Relaxed structures from a DFT study of the reaction NH2* + H* → NH* + H2(g) (elimination from an adsorbed fragment; the group's H leaves with the other site's H) at two neighbouring top atoms (Ga-NH2 and Ga-H) on otherwise H-covered GaN(0001)

They can include metastable forms and reference structures, such as a clean host or a free molecule. Learned potentials proposed many of the starting structures, and made any amorphous part.

A slab (B3F9Ga48H17N49), relaxed in r2SCAN+rVV10 with the first 45 atoms held:
126
Lattice="11.0051 0 0 -5.5026 9.5307 0 0 0 25" pbc="T T F"
F 3.091 1.156 6
F 8.459 2.099 6
F -0.544 3.099 6
F -2.412 4.332 6
F 2.956 5.276 6
F 4.958 6.276 6
F 3.091 7.509 6
F -2.546 8.453 6
F -0.544 9.453 6
B 3.668 0 6.457
B -1.834 3.177 6.457
B 3.668 6.354 6.457
H 9.171 0 6.987
H 0.917 1.588 6.987
H 6.42 1.588 6.987
H 3.668 3.177 6.987
H 0.917 4.765 6.987
H 6.42 4.765 6.987
H -1.834 6.354 6.987
H -4.585 7.942 6.987
H 0.917 7.942 6.987
N 3.668 0 7.997
N 9.171 0 7.997
N 0.917 1.588 7.997
N 6.42 1.588 7.997
N -1.834 3.177 7.997
N 3.668 3.177 7.997
N 0.917 4.765 7.997
N 6.42 4.765 7.997
N -1.834 6.354 7.997
N 3.668 6.354 7.997
N -4.585 7.942 7.997
N 0.917 7.942 7.997
Ga 1.834 0 8.635
Ga 7.337 0 8.635
Ga -0.917 1.588 8.635
Ga 4.586 1.588 8.635
Ga 1.834 3.177 8.635
Ga 7.337 3.177 8.635
Ga -0.917 4.765 8.635
Ga 4.585 4.765 8.635
Ga -3.668 6.354 8.635
Ga 1.834 6.354 8.635
Ga -0.917 7.942 8.635
Ga 4.585 7.942 8.635
N 4.595 1.593 10.571
N 10.083 1.585 10.579
N 1.832 3.181 10.564
N 7.338 3.183 10.584
N -0.925 4.773 10.584
N 4.592 4.768 10.579
N 7.34 6.346 10.57
N 1.831 6.365 10.584
N -0.91 7.931 10.572
N 4.579 7.944 10.585
N -3.677 9.524 10.571
N 1.839 9.524 10.57
Ga 9.172 0.001 11.241
Ga 0.912 1.584 11.207
Ga 6.433 1.586 11.217
Ga -1.83 3.176 11.238
Ga 3.674 3.18 11.207
Ga 0.909 4.779 11.208
Ga 6.418 4.765 11.241
Ga 3.667 6.35 11.238
Ga -1.835 6.365 11.248
Ga 0.908 7.948 11.248
Ga 6.414 7.929 11.217
Ga -1.829 9.523 11.197
N 0.921 1.586 13.136
N 6.451 1.579 13.142
N 3.669 3.173 13.136
N 0.903 4.79 13.135
N 6.412 7.911 13.142
N -1.83 9.524 13.13
N 9.18 0.005 13.191
N -1.818 3.173 13.218
N 6.411 4.759 13.191
N 3.664 6.338 13.218
N -1.842 6.381 13.194
N 0.898 7.962 13.194
Ga 4.609 1.577 13.745
Ga 1.823 3.197 13.748
Ga -3.67 9.504 13.746
Ga -0.873 1.563 13.841
Ga 7.317 3.167 13.817
Ga 4.586 4.714 13.841
Ga -0.908 4.809 13.813
Ga 1.791 6.368 13.813
Ga 4.604 7.954 13.817
Ga 7.344 0.003 13.867
Ga 7.331 6.349 13.868
Ga -0.936 7.975 13.895
N 4.658 1.592 15.637
N 1.8 3.236 15.638
N -3.708 9.47 15.638
N 7.368 0.008 15.784
N 7.347 3.173 15.78
N -0.911 4.819 15.776
N 7.315 6.331 15.784
N 1.785 6.375 15.775
N 4.584 7.932 15.779
N -0.824 1.578 15.875
N 4.549 4.679 15.874
N -0.961 8.018 15.864
Ga -1.8 3.189 16.069
Ga 3.641 6.331 16.066
Ga 3.584 0.146 16.368
Ga 1.113 1.583 16.377
Ga 3.575 3.005 16.377
Ga 6.424 1.57 16.48
Ga 0.921 4.759 16.482
Ga -1.871 6.395 16.545
Ga -4.572 7.929 16.481
Ga 0.9 7.996 16.544
Ga 6.437 4.761 16.551
Ga 3.663 9.513 16.551
N 2.755 1.583 17.593
H 6.311 1.607 18.032
H 0.984 4.651 18.035
H -4.549 8.047 18.032
H 6.425 4.721 18.103
H -1.858 6.318 18.095
H 0.96 7.945 18.094
H 3.704 9.504 18.103
H 2.758 1.578 18.609
